Relaxed structures: InAs/In0.625Al0.3125Ga0.0625As on GaSb(001)

Each layer is strained to the substrate's lattice, and an alloy is one quasirandom cell.

A superlattice of the two layers (Al8As48GaIn39), relaxed in r2SCAN:
96
Lattice="8.6394 0 0 0 8.6394 0 0 0 35.3547" pbc="T T T"
In 4.336 8.616 0.739
In 8.624 8.616 0.739
In 4.336 4.341 0.789
In 8.623 4.341 0.789
As 2.16 8.619 2.244
As 2.16 4.339 2.279
As 6.48 4.322 2.317
As 6.48 8.635 2.28
In 2.16 2.152 3.766
In 6.48 2.152 3.803
In 2.16 6.486 3.803
In 6.48 6.487 3.812
As 0.01 2.157 5.304
As 4.31 2.157 5.304
As 0.003 6.482 5.32
As 4.317 6.482 5.32
In 0.003 0.003 6.829
In 4.317 0.003 6.829
In 0.003 4.316 6.829
In 4.317 4.316 6.829
As 2.16 0.001 8.343
As 6.48 0.002 8.339
As 6.48 4.318 8.347
As 2.16 4.319 8.352
In 2.16 2.154 9.862
In 6.48 2.154 9.861
In 2.16 6.486 9.862
In 6.48 6.486 9.861
As 0.001 2.145 11.376
As 4.319 2.145 11.376
As 0.002 6.495 11.38
As 4.318 6.495 11.38
In 0.003 0.004 12.924
In 4.317 0.004 12.924
In 0.003 4.317 12.865
In 4.316 4.317 12.865
As 6.48 0.006 14.449
As 2.16 4.308 14.374
As 6.48 4.315 14.357
As 2.16 0.012 14.464
In 6.48 2.202 15.927
In 2.16 6.44 15.915
In 6.48 6.439 15.908
In 2.16 2.201 15.962
As 4.322 6.371 17.429
As 8.637 6.371 17.429
As 4.339 2.27 17.473
As 8.62 2.27 17.473
Al 4.338 4.34 18.841
Al 8.621 4.34 18.841
In 4.344 8.623 18.838
In 8.615 8.623 18.838
As 2.16 4.322 20.115
As 6.48 4.415 20.197
As 2.16 0.006 20.287
As 6.48 8.549 20.373
In 2.16 2.205 21.717
In 6.48 2.201 21.718
In 2.16 6.443 21.707
Al 6.48 6.448 21.681
As 4.438 6.467 23.092
As 8.521 6.467 23.092
As 0 2.164 23.225
As 4.32 2.164 23.225
In 4.36 4.358 24.67
In 8.599 4.358 24.67
In 4.36 8.593 24.682
In 8.599 8.593 24.682
As 2.16 4.432 26.114
As 6.48 4.313 26.23
As 2.16 8.527 26.169
As 6.48 0 26.283
In 2.16 2.189 27.537
Al 2.16 6.448 27.522
Ga 6.48 6.444 27.54
Al 6.48 2.19 27.556
As 0.004 6.382 28.831
As 4.316 6.382 28.831
As 4.431 2.255 28.943
As 8.528 2.255 28.943
Al 4.355 4.355 30.278
Al 8.604 4.355 30.278
In 4.361 8.601 30.297
In 8.598 8.601 30.297
As 2.16 4.33 31.523
As 2.16 0.004 31.721
As 6.48 4.444 31.653
As 6.48 8.529 31.852
In 2.16 2.219 33.131
In 6.48 2.214 33.143
In 2.16 6.434 33.14
Al 6.48 6.438 33.172
As 0.003 2.184 34.641
As 4.317 2.184 34.641
As 4.415 6.452 34.559
As 8.544 6.452 34.559
